Relaxed surfaces of Mo2O5 (C2/m)

Miller indices refer to the conventional cell with roughly a = 12.2 Å, b = 3.9 Å, c = 4.1 Å, beta = 90.3°. A slab's termination, or an adsorbate's site, needn't be the most stable one. Unless it was free, the lattice is the bulk crystal's, which may come from another functional.

A (311) slab with O2H added as an adsorbate (1 H, 16 Mo and 42 O atoms, net moment 1 μB), relaxed in r2SCAN+U with the first 14 atoms held:
59
Lattice="5.6526 0 0 2.2071 14.8198 0 0 0 25.9789" pbc="T T F"
O 3.121 6.917 5.843
O 7.046 14.325 5.842
Mo 2.948 6.879 7.513
Mo 6.882 14.291 7.513
O 1.448 6.011 7.909
O 5.389 13.417 7.92
O 4.509 1.157 8.178
O 2.785 8.564 8.181
O 4.336 6.043 8.298
O 2.625 13.46 8.293
O 5.895 3.471 8.542
O 4.167 10.881 8.541
Mo 5.848 5.253 9.305
Mo 4.125 12.661 9.307
Mo 5.037 2.271 9.711
Mo 3.338 9.657 9.7
O 0.616 1.428 10.543
O 4.567 4.052 10.496
O 1.761 4.354 10.479
O 4.566 8.818 10.54
O 2.874 11.43 10.52
O 5.727 11.754 10.464
O 4.348 14.024 10.614
O 3.33 1.865 10.732
O 6.009 6.606 10.653
O 1.618 9.291 10.701
Mo 6.882 11.08 11.536
Mo 2.937 3.748 11.605
Mo 2.302 0.595 11.892
Mo 6.157 7.997 11.915
O 5.801 9.894 12.725
O 7.018 12.571 12.731
O 1.835 2.414 12.788
O 0.613 0.242 12.903
O 3.167 5.02 12.874
O 4.565 2.766 12.964
O 1.729 7.402 12.986
O 2.895 10.327 12.983
O 5.635 14.739 13.002
O 4.597 7.811 13.05
Mo 5.816 1.984 13.797
Mo 4.166 9.654 13.947
Mo 7.399 13.765 14.048
Mo 3.266 6.58 14.113
O 3.343 13.001 14.673
O 5.034 0.61 14.982
O 4.74 10.928 15.05
O 4.838 5.736 15.115
O 3.401 8.517 15.054
O 0.615 3.13 15.29
O 2.024 5.715 15.497
O 6.481 12.816 15.51
Mo 6.171 4.876 15.911
Mo 4.709 12.805 15.958
O 4.306 14.695 16.106
H 3.925 0.201 16.539
O 5.381 14.653 17.067
O 4.269 12.145 17.43
O 5.977 4.877 17.585

A (311) slab with O2H added as an adsorbate (1 H, 16 Mo and 42 O atoms, net moment 1 μB), relaxed in r2SCAN+U with the first 14 atoms held:
59
Lattice="5.6526 0 0 2.2071 14.8198 0 0 0 25.9789" pbc="T T F"
O 3.121 6.917 5.843
O 7.046 14.325 5.842
Mo 2.948 6.879 7.513
Mo 6.882 14.291 7.513
O 1.448 6.011 7.909
O 5.389 13.417 7.92
O 4.509 1.157 8.178
O 2.785 8.564 8.181
O 4.336 6.043 8.298
O 2.625 13.46 8.293
O 5.895 3.471 8.542
O 4.167 10.881 8.541
Mo 5.848 5.253 9.305
Mo 4.125 12.661 9.307
Mo 5.052 2.26 9.702
Mo 3.317 9.671 9.708
O 5.692 11.741 10.449
O 0.644 1.438 10.526
O 4.589 4.036 10.516
O 1.785 4.375 10.495
O 4.559 8.831 10.537
O 2.847 11.441 10.493
O 6.004 6.6 10.644
O 4.34 14.029 10.622
O 3.339 1.884 10.718
O 1.611 9.269 10.724
Mo 2.952 3.713 11.581
Mo 6.853 11.108 11.55
Mo 2.303 0.588 11.902
Mo 6.129 8.01 11.891
O 7.007 12.529 12.735
O 1.896 2.451 12.765
O 3.148 5.123 12.836
O 5.749 9.858 12.773
O 0.628 0.318 12.907
O 4.599 2.838 12.973
O 1.702 7.416 12.972
O 4.537 7.715 12.968
O 2.875 10.288 12.987
O 5.651 14.752 13.006
Mo 5.845 2.032 13.813
Mo 3.26 6.571 14.02
Mo 4.155 9.659 13.959
Mo 7.381 13.813 14.066
O 3.318 13.05 14.733
O 5.049 0.747 14.994
O 4.85 5.743 15.006
O 3.431 8.405 15.017
O 4.617 10.896 15.096
O 0.709 3.257 15.271
O 2.07 5.898 15.449
O 6.398 12.792 15.524
Mo 6.211 4.983 15.849
Mo 4.68 12.909 16.008
O 4.336 14.813 16.12
H 3.964 0.322 16.516
O 5.428 14.789 17.068
O 5.964 5.019 17.509
O 4.286 12.221 17.486

A (311) slab (16 Mo and 40 O atoms, net moment 2 μB), relaxed in r2SCAN+U with the first 14 atoms held:
56
Lattice="5.6526 0 0 2.2071 14.8198 0 0 0 25.9789" pbc="T T F"
O 3.121 6.917 5.843
O 7.046 14.325 5.842
Mo 2.948 6.879 7.513
Mo 6.882 14.291 7.513
O 1.448 6.011 7.909
O 5.389 13.417 7.92
O 4.509 1.157 8.178
O 2.785 8.564 8.181
O 4.336 6.043 8.298
O 2.625 13.46 8.293
O 5.895 3.471 8.542
O 4.167 10.881 8.541
Mo 5.848 5.253 9.305
Mo 4.125 12.661 9.307
Mo 5.036 2.267 9.697
Mo 3.277 9.695 9.707
O 0.622 1.448 10.543
O 4.567 4.049 10.476
O 1.774 4.393 10.49
O 2.81 11.487 10.476
O 5.664 11.764 10.499
O 5.989 6.633 10.618
O 4.492 8.843 10.567
O 4.284 14.033 10.626
O 3.316 1.888 10.694
O 1.566 9.303 10.736
Mo 2.946 3.707 11.569
Mo 6.874 11.197 11.626
Mo 2.228 0.606 11.89
Mo 6.112 8.043 11.853
O 1.916 2.473 12.748
O 5.679 9.841 12.79
O 4.601 2.924 12.9
O 3.082 5.118 12.852
O 0.584 0.355 12.951
O 1.646 7.41 12.956
O 4.489 7.729 13.003
O 2.855 10.216 12.965
O 7.072 12.38 12.951
O 5.607 14.791 13.001
Mo 5.844 2.144 13.799
Mo 4.111 9.536 13.902
Mo 3.173 6.535 14.035
Mo 7.17 14.046 14.167
O 3.329 8.387 15.011
O 5.142 1.033 15.079
O 4.747 5.773 15.071
O 3.159 13.29 15.15
O 0.737 3.399 15.235
O 4.651 10.763 15.176
O 1.986 6.013 15.499
O 6.001 13.294 15.706
Mo 6.145 5.057 15.897
Mo 4.471 12.468 15.988
O 5.916 5.032 17.561
O 4.166 12.342 17.636

A (311) slab with OH added as an adsorbate (1 H, 16 Mo and 41 O atoms, net moment 1 μB), relaxed in r2SCAN+U with the first 14 atoms held:
58
Lattice="5.6526 0 0 2.2071 14.8198 0 0 0 25.9789" pbc="T T F"
O 3.121 6.917 5.843
O 7.046 14.325 5.842
Mo 2.948 6.879 7.513
Mo 6.882 14.291 7.513
O 1.448 6.011 7.909
O 5.389 13.417 7.92
O 4.509 1.157 8.178
O 2.785 8.564 8.181
O 4.336 6.043 8.298
O 2.625 13.46 8.293
O 5.895 3.471 8.542
O 4.167 10.881 8.541
Mo 5.848 5.253 9.305
Mo 4.125 12.661 9.307
Mo 5.05 2.266 9.714
Mo 3.276 9.688 9.692
O 0.634 1.418 10.54
O 4.63 4.035 10.522
O 1.825 4.45 10.513
O 2.784 11.461 10.454
O 5.663 11.787 10.528
O 5.947 6.646 10.597
O 4.498 8.876 10.571
O 4.25 14.029 10.61
O 3.332 1.902 10.701
O 1.551 9.285 10.724
Mo 2.974 3.734 11.593
Mo 6.839 11.089 11.578
Mo 2.21 0.633 11.864
Mo 6.072 8 11.891
O 1.938 2.493 12.706
O 5.78 9.865 12.777
O 3.178 5.081 12.916
O 2.837 10.351 12.88
O 7.029 12.558 12.857
O 5.631 14.769 12.889
O 0.607 0.22 12.977
O 4.884 2.752 13.009
O 1.55 7.278 12.983
O 4.417 7.727 12.968
Mo 4.021 9.492 13.786
Mo 0.371 1.981 14.077
Mo 7.161 13.932 14.067
Mo 3.088 6.51 14.159
O 3.142 8.341 14.932
O 4.792 0.715 14.974
O 1.87 1.377 15.109
O 2.959 13.107 15.103
H 2.831 1.428 15.164
O 4.682 6.01 15.261
O 4.529 10.618 15.331
O 5.87 13.157 15.375
O 5.844 3.406 15.514
O 1.932 5.777 15.539
Mo 4.378 12.329 15.896
Mo 5.977 5.09 16.066
O 4.266 12.397 17.568
O 5.813 5.177 17.738

A (311) slab with OH added as an adsorbate (1 H, 16 Mo and 41 O atoms, net moment 1 μB), relaxed in r2SCAN+U with the first 14 atoms held:
58
Lattice="5.6526 0 0 2.2071 14.8198 0 0 0 25.9789" pbc="T T F"
O 3.121 6.917 5.843
O 7.046 14.325 5.842
Mo 2.948 6.879 7.513
Mo 6.882 14.291 7.513
O 1.448 6.011 7.909
O 5.389 13.417 7.92
O 4.509 1.157 8.178
O 2.785 8.564 8.181
O 4.336 6.043 8.298
O 2.625 13.46 8.293
O 5.895 3.471 8.542
O 4.167 10.881 8.541
Mo 5.848 5.253 9.305
Mo 4.125 12.661 9.307
Mo 5.021 2.274 9.708
Mo 3.256 9.714 9.694
O 2.771 11.475 10.433
O 0.613 1.424 10.5
O 4.629 4.063 10.495
O 1.821 4.497 10.511
O 5.658 11.78 10.496
O 5.958 6.714 10.63
O 4.482 8.89 10.563
O 4.215 14.028 10.609
O 3.322 1.939 10.671
O 1.529 9.237 10.786
Mo 2.97 3.752 11.602
Mo 6.825 11.165 11.61
Mo 2.176 0.64 11.88
Mo 6.079 8.015 11.854
O 1.941 2.526 12.672
O 5.801 9.863 12.791
O 2.875 10.384 12.846
O 6.967 12.529 12.841
O 3.169 5.134 12.895
O 1.567 7.303 12.946
O 4.514 7.758 12.925
O 5.597 14.77 12.887
O 0.586 0.311 12.964
O 4.853 2.836 12.964
Mo 4.048 9.549 13.774
Mo 5.936 2.017 14.082
Mo 7.125 13.977 14.126
Mo 3.093 6.525 14.174
O 3.146 8.36 14.869
O 4.674 0.867 14.957
O 1.802 1.467 15.094
H 2.772 1.461 15.101
O 2.91 13.144 15.173
O 4.665 6.072 15.291
O 4.512 10.641 15.306
O 5.769 3.462 15.537
O 1.922 5.786 15.517
O 5.807 13.184 15.467
Mo 4.333 12.35 15.947
Mo 5.96 5.127 16.083
O 4.226 12.357 17.623
O 5.832 5.216 17.758

A (311) slab with OH added as an adsorbate (1 H, 16 Mo and 41 O atoms, net moment 1 μB), relaxed in r2SCAN+U with the first 14 atoms held:
58
Lattice="5.6526 0 0 2.2071 14.8198 0 0 0 25.9789" pbc="T T F"
O 3.121 6.917 5.843
O 7.046 14.325 5.842
Mo 2.948 6.879 7.513
Mo 6.882 14.291 7.513
O 1.448 6.011 7.909
O 5.389 13.417 7.92
O 4.509 1.157 8.178
O 2.785 8.564 8.181
O 4.336 6.043 8.298
O 2.625 13.46 8.293
O 5.895 3.471 8.542
O 4.167 10.881 8.541
Mo 5.848 5.253 9.305
Mo 4.125 12.661 9.307
Mo 5.043 2.276 9.716
Mo 3.244 9.698 9.705
O 2.786 11.493 10.447
O 0.628 1.428 10.528
O 4.621 4.037 10.511
O 1.812 4.453 10.517
O 5.643 11.824 10.51
O 5.939 6.653 10.587
O 4.464 8.873 10.563
O 4.306 14.125 10.625
O 3.317 1.878 10.72
O 1.535 9.305 10.706
Mo 2.975 3.748 11.59
Mo 6.821 11.147 11.599
Mo 2.214 0.622 11.872
Mo 6.075 8.018 11.881
O 2.032 2.472 12.701
O 5.763 9.873 12.765
O 7.026 12.529 12.835
O 0.733 0.268 12.938
O 3.173 5.089 12.9
O 2.83 10.33 12.851
O 5.672 14.774 12.857
O 5.001 2.799 12.994
O 1.559 7.291 12.962
O 4.431 7.727 12.966
Mo 4.017 9.498 13.774
Mo 7.204 13.94 14.128
Mo 0.359 2.019 14.174
Mo 3.087 6.521 14.155
O 3.126 8.337 14.915
O 4.734 0.832 14.965
O 1.896 1.414 15.123
H 2.864 1.359 15.088
O 2.975 13.13 15.183
O 4.669 6.005 15.263
O 4.531 10.608 15.311
O 5.876 13.14 15.419
O 1.913 5.764 15.515
O 5.804 3.401 15.611
Mo 4.403 12.31 15.935
Mo 5.964 5.112 16.092
O 4.329 12.325 17.612
O 5.825 5.272 17.76

A (311) slab with OH added as an adsorbate (1 H, 16 Mo and 41 O atoms, net moment 1 μB), relaxed in r2SCAN+U with the first 14 atoms held:
58
Lattice="5.6526 0 0 2.2071 14.8198 0 0 0 25.9789" pbc="T T F"
O 3.121 6.917 5.843
O 7.046 14.325 5.842
Mo 2.948 6.879 7.513
Mo 6.882 14.291 7.513
O 1.448 6.011 7.909
O 5.389 13.417 7.92
O 4.509 1.157 8.178
O 2.785 8.564 8.181
O 4.336 6.043 8.298
O 2.625 13.46 8.293
O 5.895 3.471 8.542
O 4.167 10.881 8.541
Mo 5.848 5.253 9.305
Mo 4.125 12.661 9.307
Mo 5.058 2.244 9.707
Mo 3.279 9.691 9.702
O 2.791 11.467 10.441
O 0.658 1.421 10.518
O 4.596 4.024 10.527
O 1.863 4.438 10.535
O 5.658 11.782 10.492
O 5.962 6.64 10.605
O 4.494 8.869 10.592
O 4.253 14.03 10.623
O 3.369 1.914 10.688
O 1.563 9.279 10.728
Mo 3.03 3.788 11.648
Mo 6.837 11.142 11.576
Mo 2.228 0.627 11.861
Mo 6.114 8.018 11.887
O 2.035 2.576 12.613
O 3.219 5.116 12.82
O 5.786 9.863 12.789
O 7.028 12.531 12.809
O 2.874 10.365 12.861
O 5.645 14.778 12.887
O 0.649 0.336 12.993
O 4.923 2.868 13.002
O 1.606 7.288 12.958
O 4.481 7.736 13.02
Mo 4.047 9.523 13.771
Mo 5.947 2.014 14.143
Mo 7.193 13.944 14.09
Mo 3.161 6.579 14.215
O 3.04 8.35 14.885
O 4.707 0.837 14.961
H 2.848 1.508 15.05
O 1.881 1.579 15.081
O 2.99 13.141 15.142
O 4.679 6.051 15.321
O 4.53 10.586 15.329
O 1.926 5.626 15.442
O 5.881 13.114 15.421
O 5.682 3.388 15.661
Mo 4.395 12.315 15.923
Mo 5.984 5.074 16.102
O 4.294 12.361 17.598
O 5.943 5.256 17.773

A (311) slab with OH added as an adsorbate (1 H, 16 Mo and 41 O atoms, net moment 1 μB), relaxed in r2SCAN+U with the first 14 atoms held:
58
Lattice="5.6526 0 0 2.2071 14.8198 0 0 0 25.9789" pbc="T T F"
O 3.121 6.917 5.843
O 7.046 14.325 5.842
Mo 2.948 6.879 7.513
Mo 6.882 14.291 7.513
O 1.448 6.011 7.909
O 5.389 13.417 7.92
O 4.509 1.157 8.178
O 2.785 8.564 8.181
O 4.336 6.043 8.298
O 2.625 13.46 8.293
O 5.895 3.471 8.542
O 4.167 10.881 8.541
Mo 5.848 5.253 9.305
Mo 4.125 12.661 9.307
Mo 5.055 2.265 9.718
Mo 3.276 9.678 9.689
O 0.643 1.415 10.535
O 4.646 4.037 10.526
O 1.832 4.467 10.516
O 2.745 11.46 10.465
O 5.663 11.773 10.525
O 5.965 6.661 10.58
O 4.494 8.865 10.57
O 4.25 14.019 10.622
O 3.338 1.918 10.692
O 1.563 9.303 10.697
Mo 2.986 3.749 11.592
Mo 6.862 11.167 11.62
Mo 6.116 8.02 11.85
Mo 2.21 0.646 11.873
O 1.973 2.506 12.702
O 5.84 9.925 12.708
O 2.886 10.36 12.848
O 6.989 12.501 12.768
O 3.2 5.108 12.908
O 1.604 7.307 12.932
O 5.654 14.77 12.88
O 0.636 0.291 13.004
O 4.916 2.791 13.022
O 4.495 7.74 12.987
Mo 4.06 9.501 13.769
Mo 0.385 2.018 14.111
Mo 3.105 6.532 14.149
Mo 7.132 14.028 14.122
O 3.132 8.374 14.892
O 4.774 0.818 15.036
O 1.889 1.439 15.137
O 2.892 13.056 15.081
H 2.855 1.451 15.208
O 4.64 6.038 15.318
O 4.581 10.614 15.292
O 5.785 13.2 15.397
O 1.898 5.829 15.496
O 5.843 3.45 15.559
Mo 4.335 12.321 15.887
Mo 5.971 5.134 16.091
O 4.211 12.365 17.56
O 5.864 5.237 17.768

A (311) slab with OH added as an adsorbate (1 H, 16 Mo and 41 O atoms, net moment 1 μB), relaxed in r2SCAN+U with the first 14 atoms held:
58
Lattice="5.6526 0 0 2.2071 14.8198 0 0 0 25.9789" pbc="T T F"
O 3.121 6.917 5.843
O 7.046 14.325 5.842
Mo 2.948 6.879 7.513
Mo 6.882 14.291 7.513
O 1.448 6.011 7.909
O 5.389 13.417 7.92
O 4.509 1.157 8.178
O 2.785 8.564 8.181
O 4.336 6.043 8.298
O 2.625 13.46 8.293
O 5.895 3.471 8.542
O 4.167 10.881 8.541
Mo 5.848 5.253 9.305
Mo 4.125 12.661 9.307
Mo 5.065 2.242 9.71
Mo 3.282 9.689 9.701
O 2.797 11.467 10.443
O 0.662 1.419 10.525
O 4.601 4.021 10.532
O 1.854 4.435 10.529
O 5.66 11.787 10.492
O 5.961 6.645 10.597
O 4.484 8.862 10.606
O 4.25 14.027 10.627
O 3.375 1.912 10.689
O 1.557 9.289 10.707
Mo 3.021 3.78 11.636
Mo 6.84 11.143 11.57
Mo 2.236 0.619 11.87
Mo 6.134 8.022 11.877
O 2.048 2.565 12.615
O 3.216 5.096 12.821
O 5.792 9.861 12.783
O 7.049 12.525 12.805
O 1.669 7.305 12.905
O 2.881 10.343 12.856
O 5.663 14.771 12.884
O 0.669 0.332 13.012
O 4.96 2.87 13.036
O 4.535 7.718 13.056
Mo 4.052 9.505 13.772
Mo 7.209 13.932 14.092
Mo 0.305 2.004 14.181
Mo 3.19 6.57 14.204
O 3.032 8.331 14.888
O 4.714 0.815 14.976
H 2.875 1.496 15.041
O 1.91 1.578 15.094
O 2.997 13.126 15.151
O 4.521 10.561 15.337
O 1.853 5.608 15.357
O 4.611 5.988 15.365
O 5.888 13.08 15.399
O 5.682 3.343 15.725
Mo 4.404 12.294 15.924
Mo 5.977 5.046 16.112
O 4.321 12.35 17.599
O 6.019 5.274 17.777

A (311) slab (16 Mo and 40 O atoms), relaxed in r2SCAN+U with the first 14 atoms held:
56
Lattice="5.6526 0 0 2.2071 14.8198 0 0 0 25.9789" pbc="T T F"
O 3.121 6.917 5.843
O 7.046 14.325 5.842
Mo 2.948 6.879 7.513
Mo 6.882 14.291 7.513
O 1.448 6.011 7.909
O 5.389 13.417 7.92
O 4.509 1.157 8.178
O 2.785 8.564 8.181
O 4.336 6.043 8.298
O 2.625 13.46 8.293
O 5.895 3.471 8.542
O 4.167 10.881 8.541
Mo 5.848 5.253 9.305
Mo 4.125 12.661 9.307
Mo 5.028 2.27 9.706
Mo 3.301 9.68 9.707
O 4.559 4.05 10.483
O 1.764 4.388 10.504
O 2.829 11.461 10.48
O 5.686 11.791 10.507
O 0.593 1.441 10.577
O 6.009 6.638 10.607
O 4.52 8.853 10.578
O 4.293 14.046 10.609
O 3.309 1.882 10.711
O 1.585 9.291 10.713
Mo 2.933 3.723 11.586
Mo 6.859 11.132 11.588
Mo 2.257 0.592 11.893
Mo 6.182 8.003 11.893
O 1.881 2.435 12.768
O 5.811 9.843 12.77
O 4.597 2.873 12.902
O 3.105 5.088 12.872
O 2.877 10.29 12.902
O 7.031 12.499 12.871
O 0.63 0.267 12.994
O 1.699 7.339 12.975
O 4.557 7.677 12.997
O 5.632 14.753 12.979
Mo 5.817 2.047 13.773
Mo 4.092 9.458 13.775
Mo 3.262 6.476 14.173
Mo 7.201 13.883 14.172
O 4.958 0.845 14.94
O 3.226 8.259 14.937
O 4.771 5.681 15.186
O 3.064 13.087 15.171
O 0.677 3.169 15.298
O 4.618 10.571 15.301
O 2.008 5.725 15.568
O 5.953 13.128 15.571
Mo 6.163 4.852 15.967
Mo 4.451 12.258 15.963
O 5.993 4.814 17.638
O 4.271 12.226 17.632

A (311) slab with O added as an adsorbate (16 Mo and 41 O atoms, net moment 2 μB), relaxed in r2SCAN+U with the first 14 atoms held:
57
Lattice="5.6526 0 0 2.2071 14.8198 0 0 0 25.9789" pbc="T T F"
O 3.121 6.917 5.843
O 7.046 14.325 5.842
Mo 2.948 6.879 7.513
Mo 6.882 14.291 7.513
O 1.448 6.011 7.909
O 5.389 13.417 7.92
O 4.509 1.157 8.178
O 2.785 8.564 8.181
O 4.336 6.043 8.298
O 2.625 13.46 8.293
O 5.895 3.471 8.542
O 4.167 10.881 8.541
Mo 5.848 5.253 9.305
Mo 4.125 12.661 9.307
Mo 4.97 2.297 9.699
Mo 3.239 9.703 9.677
O 2.733 11.482 10.402
O 0.504 1.361 10.507
O 4.569 4.09 10.461
O 5.628 11.801 10.53
O 3.218 1.947 10.644
O 1.849 4.466 10.597
O 5.89 6.668 10.591
O 4.434 8.9 10.605
O 4.224 14.04 10.6
O 1.5 9.307 10.713
Mo 6.814 11.095 11.565
Mo 3.022 3.759 11.713
Mo 2.119 0.706 11.798
Mo 5.993 8.021 11.886
O 1.66 2.501 12.593
O 4.565 2.857 12.814
O 5.746 9.902 12.777
O 2.816 10.471 12.827
O 6.972 12.649 12.818
O 3.352 0.056 12.855
O 0.547 0.329 12.985
O 3.143 5.187 13.004
O 1.465 7.284 12.969
O 4.366 7.794 13.037
Mo 3.954 9.578 13.775
Mo 5.856 2.158 14.018
Mo 7.073 14.032 13.959
Mo 2.969 6.607 14.228
O 4.813 0.873 14.898
O 2.927 8.491 14.86
O 2.877 13.229 15.047
O 1.529 2.239 15.089
O 5.225 3.71 15.115
O 4.475 10.745 15.282
O 5.782 13.338 15.312
O 1.689 5.807 15.506
O 4.459 6.366 15.552
Mo 4.306 12.466 15.83
Mo 5.715 5.178 16.01
O 4.187 12.544 17.499
O 5.675 4.942 17.673

A (311) slab with O added as an adsorbate (16 Mo and 41 O atoms, net moment 2 μB), relaxed in r2SCAN+U with the first 14 atoms held:
57
Lattice="5.6526 0 0 2.2071 14.8198 0 0 0 25.9789" pbc="T T F"
O 3.121 6.917 5.843
O 7.046 14.325 5.842
Mo 2.948 6.879 7.513
Mo 6.882 14.291 7.513
O 1.448 6.011 7.909
O 5.389 13.417 7.92
O 4.509 1.157 8.178
O 2.785 8.564 8.181
O 4.336 6.043 8.298
O 2.625 13.46 8.293
O 5.895 3.471 8.542
O 4.167 10.881 8.541
Mo 5.848 5.253 9.305
Mo 4.125 12.661 9.307
Mo 4.985 2.306 9.706
Mo 3.209 9.709 9.694
O 4.563 4.096 10.436
O 2.749 11.505 10.408
O 0.52 1.372 10.501
O 5.616 11.832 10.514
O 1.86 4.462 10.584
O 5.882 6.663 10.583
O 4.4 8.879 10.595
O 3.221 1.898 10.691
O 1.491 9.32 10.69
O 4.28 14.122 10.656
Mo 6.801 11.15 11.589
Mo 3.029 3.786 11.712
Mo 2.177 0.683 11.817
Mo 5.999 8.037 11.871
O 1.751 2.511 12.571
O 3.456 0.086 12.839
O 4.675 2.898 12.758
O 5.732 9.902 12.758
O 2.822 10.411 12.802
O 7 12.591 12.784
O 1.498 7.299 12.92
O 0.733 0.367 12.987
O 3.152 5.179 12.986
O 4.402 7.764 13.058
Mo 3.958 9.549 13.771
Mo 5.886 2.246 14.023
Mo 7.174 14.014 14.027
Mo 2.936 6.6 14.234
O 2.901 8.461 14.845
O 4.958 0.926 14.9
O 1.57 2.576 15.036
O 2.909 13.169 15.121
O 5.03 3.669 15.163
O 4.496 10.649 15.303
O 5.801 13.226 15.289
O 1.57 5.769 15.382
O 4.354 6.333 15.63
Mo 4.36 12.379 15.862
Mo 5.631 5.134 16
O 4.319 12.454 17.538
O 5.698 4.914 17.665

A (311) slab with O added as an adsorbate (16 Mo and 41 O atoms, net moment 2 μB), relaxed in r2SCAN+U with the first 14 atoms held:
57
Lattice="5.6526 0 0 2.2071 14.8198 0 0 0 25.9789" pbc="T T F"
O 3.121 6.917 5.843
O 7.046 14.325 5.842
Mo 2.948 6.879 7.513
Mo 6.882 14.291 7.513
O 1.448 6.011 7.909
O 5.389 13.417 7.92
O 4.509 1.157 8.178
O 2.785 8.564 8.181
O 4.336 6.043 8.298
O 2.625 13.46 8.293
O 5.895 3.471 8.542
O 4.167 10.881 8.541
Mo 5.848 5.253 9.305
Mo 4.125 12.661 9.307
Mo 5.031 2.272 9.706
Mo 3.243 9.699 9.685
O 2.754 11.47 10.433
O 0.582 1.351 10.512
O 4.593 4.068 10.47
O 1.834 4.46 10.539
O 5.642 11.785 10.546
O 5.888 6.651 10.589
O 4.434 8.875 10.598
O 4.262 14.021 10.62
O 3.302 1.928 10.671
O 1.503 9.296 10.717
Mo 2.991 3.757 11.629
Mo 6.825 11.077 11.581
Mo 2.202 0.671 11.836
Mo 5.99 8.007 11.888
O 1.791 2.476 12.577
O 4.805 2.888 12.837
O 5.731 9.875 12.777
O 7.056 12.622 12.83
O 3.455 0.038 12.879
O 3.154 5.12 12.945
O 1.477 7.255 12.941
O 2.807 10.379 12.863
O 4.376 7.723 13.041
O 0.658 0.32 13.066
Mo 3.952 9.484 13.798
Mo 5.895 2.134 14.042
Mo 7.155 13.982 14.02
Mo 2.914 6.504 14.22
O 2.941 8.375 14.881
O 4.917 0.782 14.98
O 1.565 2.616 15.017
O 2.932 13.133 15.101
O 4.958 3.455 15.314
O 1.56 5.644 15.328
O 4.497 10.631 15.316
O 5.831 13.224 15.299
O 4.378 6.176 15.554
Mo 4.366 12.355 15.857
Mo 5.631 4.969 15.982
O 4.284 12.445 17.528
O 5.711 4.881 17.658

A (311) slab with O added as an adsorbate (16 Mo and 41 O atoms, net moment 4 μB), relaxed in r2SCAN+U with the first 14 atoms held:
57
Lattice="5.6526 0 0 2.2071 14.8198 0 0 0 25.9789" pbc="T T F"
O 3.121 6.917 5.843
O 7.046 14.325 5.842
Mo 2.948 6.879 7.513
Mo 6.882 14.291 7.513
O 1.448 6.011 7.909
O 5.389 13.417 7.92
O 4.509 1.157 8.178
O 2.785 8.564 8.181
O 4.336 6.043 8.298
O 2.625 13.46 8.293
O 5.895 3.471 8.542
O 4.167 10.881 8.541
Mo 5.848 5.253 9.305
Mo 4.125 12.661 9.307
Mo 5.086 2.231 9.715
Mo 3.253 9.698 9.709
O 1.844 4.498 10.41
O 0.63 1.328 10.541
O 2.811 11.493 10.464
O 5.662 11.809 10.512
O 3.375 1.921 10.603
O 4.66 3.984 10.615
O 5.939 6.646 10.592
O 4.46 8.855 10.575
O 4.468 14.14 10.604
O 1.534 9.326 10.679
Mo 2.954 3.772 11.534
Mo 6.838 11.144 11.604
Mo 2.257 0.605 11.883
Mo 6.087 8.039 11.868
O 2.025 2.494 12.448
O 3.681 0.196 12.832
O 3.181 4.931 12.823
O 5.775 9.888 12.756
O 7.061 12.566 12.822
O 0.967 0.006 12.93
O 1.658 7.357 12.889
O 2.832 10.324 12.876
O 4.503 7.731 13.024
O 5.46 3.226 13.806
Mo 4.031 9.511 13.814
Mo 7.253 14.024 14.02
Mo 3.112 6.593 14.125
O 3.186 8.399 15.024
O 1.967 2.067 15.122
O 5.064 0.78 15.223
Mo 5.953 2.371 15.198
O 2.871 13.087 15.184
O 5.745 13.325 15.172
O 4.59 10.677 15.295
O 1.739 5.712 15.385
O 4.563 5.945 15.378
Mo 4.403 12.397 15.85
Mo 5.936 5.421 16.353
O 5.717 3.572 16.66
O 4.445 12.501 17.528
O 6 6.261 17.808

A (311) slab with O added as an adsorbate (16 Mo and 41 O atoms, net moment 2 μB), relaxed in r2SCAN+U with the first 14 atoms held:
57
Lattice="5.6526 0 0 2.2071 14.8198 0 0 0 25.9789" pbc="T T F"
O 3.121 6.917 5.843
O 7.046 14.325 5.842
Mo 2.948 6.879 7.513
Mo 6.882 14.291 7.513
O 1.448 6.011 7.909
O 5.389 13.417 7.92
O 4.509 1.157 8.178
O 2.785 8.564 8.181
O 4.336 6.043 8.298
O 2.625 13.46 8.293
O 5.895 3.471 8.542
O 4.167 10.881 8.541
Mo 5.848 5.253 9.305
Mo 4.125 12.661 9.307
Mo 5.049 2.241 9.708
Mo 3.251 9.723 9.702
O 1.826 4.592 10.412
O 3.325 1.994 10.527
O 2.796 11.497 10.456
O 5.662 11.783 10.489
O 0.568 1.349 10.568
O 4.661 4.021 10.602
O 5.955 6.734 10.632
O 4.448 8.877 10.583
O 4.37 14.066 10.58
O 1.502 9.279 10.72
Mo 2.939 3.836 11.539
Mo 6.845 11.199 11.622
Mo 2.283 0.648 11.837
Mo 6.115 8.058 11.828
O 2.03 2.59 12.438
O 3.741 0.265 12.724
O 3.217 5.018 12.798
O 1.718 7.411 12.844
O 5.819 9.902 12.763
O 7.044 12.588 12.798
O 2.872 10.355 12.863
O 4.624 7.782 12.99
O 3.162 14.786 12.955
O 5.483 3.313 13.824
Mo 4.085 9.601 13.82
Mo 7.312 14.152 13.933
Mo 3.175 6.661 14.118
O 3.275 8.461 15.019
O 5.732 13.512 15.044
O 2.019 2.162 15.088
Mo 6.004 2.447 15.206
O 4.641 10.808 15.218
O 2.871 13.134 15.219
O 5.142 0.868 15.25
O 1.781 5.811 15.342
O 4.597 6.018 15.386
Mo 4.446 12.546 15.794
Mo 5.994 5.5 16.336
O 5.797 3.67 16.672
O 4.545 12.647 17.471
O 6.072 6.348 17.784
